Relaxed structures: F-43m CuBr(110) on Fd-3m Si(100)

4 cells of CuBr(110) on 6 of Si(100), with [001] along [001]; the film is strained by +2.4% and −3.4% in the plane and +1.2% along its normal. The learned potential PET-MAD placed the film on the substrate, for up to three pairs of terminations. DFT then relaxed up to 6 Å on each side of the interface, with the rest of the substrate held and the rest of the film rigid, and the same atoms of each slab alone.

The interface (48 Br, 48 Cu, 12 H and 102 Si atoms), relaxed in r2SCAN+rVV10:
210
Lattice="3.8403 3.8403 0 -11.5209 11.5209 0 0 0 60.48" pbc="T T F"
H -1.918 5.5 6.605
H 1.923 5.5 6.605
H -5.758 9.34 6.605
H -1.918 9.34 6.605
H -9.598 13.18 6.605
H -5.758 13.18 6.605
H -1.926 3.691 7.755
H 1.915 3.691 7.755
H -5.766 7.531 7.755
H -1.926 7.531 7.755
H -9.606 11.371 7.755
H -5.766 11.371 7.755
Si -1.92 2.223 7.979
Si 1.92 2.223 7.979
Si -5.761 6.063 7.979
Si -1.92 6.063 7.979
Si -9.601 9.904 7.979
Si -5.761 9.904 7.979
Si -0.001 1.895 9.27
Si -3.842 5.736 9.27
Si -0.001 5.736 9.27
Si -7.682 9.576 9.27
Si -3.842 9.576 9.27
Si -7.682 13.416 9.27
Si 0 3.818 10.626
Si -3.84 7.658 10.626
Si 0 7.658 10.626
Si -7.68 11.498 10.626
Si -3.84 11.498 10.626
Si -7.68 15.339 10.626
Si -1.92 3.842 11.982
Si 1.92 3.842 11.982
Si -5.761 7.683 11.982
Si -1.92 7.683 11.982
Si -9.601 11.523 11.982
Si -5.761 11.523 11.982
Si -1.92 1.92 13.337
Si 1.92 1.92 13.337
Si -5.76 5.76 13.337
Si -1.92 5.76 13.337
Si -9.601 9.601 13.337
Si -5.76 9.601 13.337
Si 0 1.92 14.695
Si -3.84 5.76 14.695
Si 0 5.76 14.695
Si -7.681 9.601 14.695
Si -3.84 9.601 14.695
Si -7.681 13.441 14.695
Si 0 0 16.052
Si -3.84 3.84 16.052
Si 0 3.84 16.052
Si -7.681 7.681 16.052
Si -3.84 7.681 16.052
Si -7.681 11.521 16.052
Si -1.92 3.84 17.41
Si 1.92 3.84 17.41
Si -5.76 7.681 17.41
Si -1.92 7.681 17.41
Si -9.601 11.521 17.41
Si -5.76 11.521 17.41
Si -1.92 1.92 18.768
Si 1.92 1.92 18.768
Si -5.76 5.76 18.768
Si -1.92 5.76 18.768
Si -9.601 9.601 18.768
Si -5.76 9.601 18.768
Si 0 1.92 20.126
Si -3.84 5.76 20.126
Si 0 5.76 20.126
Si -7.681 9.601 20.126
Si -3.84 9.601 20.126
Si -7.681 13.441 20.126
Si 0 0 21.484
Si -3.84 3.84 21.484
Si 0 3.84 21.484
Si -7.681 7.681 21.484
Si -3.84 7.681 21.484
Si -7.681 11.521 21.484
Si -1.92 3.84 22.841
Si 1.92 3.84 22.841
Si -5.76 7.681 22.841
Si -1.92 7.681 22.841
Si -9.601 11.521 22.841
Si -5.76 11.521 22.841
Si -1.92 1.92 24.199
Si 1.92 1.92 24.199
Si -5.76 5.76 24.199
Si -1.92 5.76 24.199
Si -9.601 9.601 24.199
Si -5.76 9.601 24.199
Si -0.001 5.752 25.488
Si -3.848 9.629 25.541
Si -7.68 13.425 25.525
Si -0.003 1.919 25.599
Si -3.834 5.745 25.591
Si -7.675 9.612 25.604
Si 0.001 3.916 26.898
Si 0.012 7.587 26.895
Si -3.8 7.732 26.892
Si -7.708 15.289 26.907
Si -3.834 11.511 26.964
Si -7.698 11.567 26.953
Si 1.891 3.807 28.285
Si -1.92 3.871 28.261
Si -1.894 7.614 28.279
Si -5.701 7.671 28.285
Si -9.652 11.619 28.288
Si -5.773 11.577 28.348
Si -1.18 1.926 29.375
Si -4.932 5.705 29.4
Si 1.237 1.953 29.616
Si -2.512 5.733 29.599
Si -5.849 9.602 29.6
Si -9.236 9.729 29.611
Cu -7.509 9.222 30.99
Br -7.041 14.072 31.441
Br 1.647 5.712 31.535
Br -1.849 9.24 31.63
Cu 1.935 2.066 31.7
Cu -1.994 5.583 31.736
Cu -5.162 9.348 31.729
Br -4.643 11.6 32.484
Cu -1.213 3.383 33.077
Cu -4.008 5.81 33.325
Cu -10.076 11.592 33.307
Br 1.015 2.522 33.823
Br -4.604 8.232 33.834
Cu -6.864 9.012 33.751
Br -7.736 11.236 33.794
Br -1.683 5.524 34.012
Br -2.17 2.171 35.607
Br -1.243 8.896 35.611
Br -7.069 14.633 35.633
Cu -6.607 12.246 35.666
Cu 2.106 3.646 35.752
Cu -3.616 9.407 35.76
Br -4.22 11.732 35.813
Cu -0.18 7.029 36.719
Br 1.09 2.612 37.71
Cu -1.296 3.103 37.711
Br -1.79 5.492 37.71
Cu -4.176 5.984 37.711
Br -4.671 8.372 37.71
Cu -7.057 8.864 37.711
Br -7.551 11.252 37.71
Cu -9.937 11.744 37.711
Cu 2.064 3.583 39.723
Br 1.57 5.972 39.722
Cu -0.816 6.464 39.723
Br -1.31 8.852 39.722
Cu -3.696 9.344 39.723
Br -4.191 11.732 39.722
Cu -6.577 12.224 39.723
Br -7.071 14.613 39.722
Br 1.09 2.612 41.734
Cu -1.296 3.103 41.734
Br -1.79 5.492 41.734
Cu -4.176 5.984 41.734
Br -4.671 8.372 41.734
Cu -7.057 8.864 41.734
Br -7.551 11.252 41.734
Cu -9.937 11.744 41.734
Cu 2.064 3.583 43.746
Br 1.57 5.972 43.746
Cu -0.816 6.464 43.746
Br -1.31 8.852 43.746
Cu -3.696 9.344 43.746
Br -4.191 11.732 43.746
Cu -6.577 12.224 43.746
Br -7.071 14.613 43.746
Br 1.09 2.612 45.757
Cu -1.296 3.103 45.758
Br -1.79 5.492 45.757
Cu -4.176 5.984 45.758
Br -4.671 8.372 45.757
Cu -7.057 8.864 45.758
Br -7.551 11.252 45.757
Cu -9.937 11.744 45.758
Cu 2.064 3.583 47.77
Br 1.57 5.972 47.769
Cu -0.816 6.464 47.77
Br -1.31 8.852 47.769
Cu -3.696 9.344 47.77
Br -4.191 11.732 47.769
Cu -6.577 12.224 47.77
Br -7.071 14.613 47.769
Br 0.962 2.483 49.62
Br -1.918 5.364 49.62
Br -4.798 8.244 49.62
Br -7.679 11.124 49.62
Cu -1.374 3.024 50.048
Cu -4.255 5.904 50.048
Cu -7.135 8.784 50.048
Cu -10.015 11.664 50.048
Br 1.276 5.688 51.741
Br -1.604 8.568 51.741
Br -4.484 11.448 51.741
Br -7.364 14.329 51.741
Cu 1.613 3.147 51.842
Cu -1.267 6.028 51.842
Cu -4.147 8.908 51.842
Cu -7.027 11.788 51.842
Cu -0.931 3.454 52.651
Cu -3.811 6.335 52.651
Cu -6.691 9.215 52.651
Cu -9.571 12.095 52.651
Br 0.816 2.325 53.899
Br -2.064 5.205 53.899
Br -4.944 8.085 53.899
Br -7.825 10.966 53.899

The strained slab of F-43m CuBr(110) alone (48 Br and 48 Cu atoms), relaxed in r2SCAN+rVV10:
96
Lattice="3.8403 3.8403 0 -11.5209 11.5209 0 0 0 35.84" pbc="T T F"
Br 1.279 5.702 6.76
Br -1.605 8.579 6.758
Br -4.47 11.474 6.752
Br -7.364 14.347 6.757
Cu 2.401 3.943 8.011
Cu -0.48 6.822 8.005
Cu -3.373 9.698 7.997
Cu -6.244 12.581 7.992
Cu -1.792 2.686 8.826
Cu -4.677 5.567 8.822
Cu -7.567 8.441 8.831
Cu -10.431 11.33 8.819
Br 0.766 2.346 8.931
Br -2.114 5.224 8.928
Br -4.998 8.106 8.928
Br -7.873 10.987 8.931
Cu 1.975 3.513 10.616
Cu -0.906 6.393 10.611
Cu -3.784 9.267 10.611
Cu -6.658 12.159 10.606
Br -1.452 8.731 11.049
Br -7.214 14.496 11.047
Br 1.425 5.851 11.051
Br -4.335 11.607 11.053
Br 1.072 2.621 12.9
Cu -1.313 3.113 12.9
Br -1.808 5.502 12.9
Cu -4.194 5.993 12.9
Br -4.688 8.382 12.9
Cu -7.074 8.873 12.9
Br -7.568 11.262 12.9
Cu -9.954 11.754 12.9
Cu 2.047 3.593 14.912
Br 1.552 5.982 14.912
Cu -0.833 6.473 14.912
Br -1.328 8.862 14.912
Cu -3.714 9.353 14.912
Br -4.208 11.742 14.912
Cu -6.594 12.233 14.912
Br -7.088 14.622 14.912
Br 1.072 2.621 16.923
Cu -1.313 3.113 16.924
Br -1.808 5.502 16.923
Cu -4.194 5.993 16.924
Br -4.688 8.382 16.923
Cu -7.074 8.873 16.924
Br -7.568 11.262 16.923
Cu -9.954 11.754 16.924
Cu 2.047 3.593 18.936
Br 1.552 5.982 18.935
Cu -0.833 6.473 18.936
Br -1.328 8.862 18.935
Cu -3.714 9.353 18.936
Br -4.208 11.742 18.935
Cu -6.594 12.233 18.936
Br -7.088 14.622 18.935
Br 1.072 2.621 20.947
Cu -1.313 3.113 20.947
Br -1.808 5.502 20.947
Cu -4.194 5.993 20.947
Br -4.688 8.382 20.947
Cu -7.074 8.873 20.947
Br -7.568 11.262 20.947
Cu -9.954 11.754 20.947
Cu 2.047 3.593 22.959
Br 1.552 5.982 22.959
Cu -0.833 6.473 22.959
Br -1.328 8.862 22.959
Cu -3.714 9.353 22.959
Br -4.208 11.742 22.959
Cu -6.594 12.233 22.959
Br -7.088 14.622 22.959
Br 0.945 2.493 24.809
Br -1.935 5.373 24.809
Br -4.816 8.253 24.809
Br -7.696 11.133 24.809
Cu -1.392 3.033 25.238
Cu -4.272 5.913 25.238
Cu -7.152 8.793 25.238
Cu -10.032 11.674 25.238
Br 1.259 5.697 26.931
Br -1.621 8.578 26.931
Br -4.501 11.458 26.931
Br -7.382 14.338 26.931
Cu 1.596 3.157 27.032
Cu -1.284 6.037 27.032
Cu -4.164 8.917 27.032
Cu -7.044 11.798 27.032
Cu -0.948 3.464 27.84
Cu -3.828 6.344 27.84
Cu -6.708 9.224 27.84
Cu -9.589 12.105 27.84
Br 0.799 2.334 29.088
Br -2.081 5.215 29.088
Br -4.962 8.095 29.088
Br -7.842 10.975 29.088
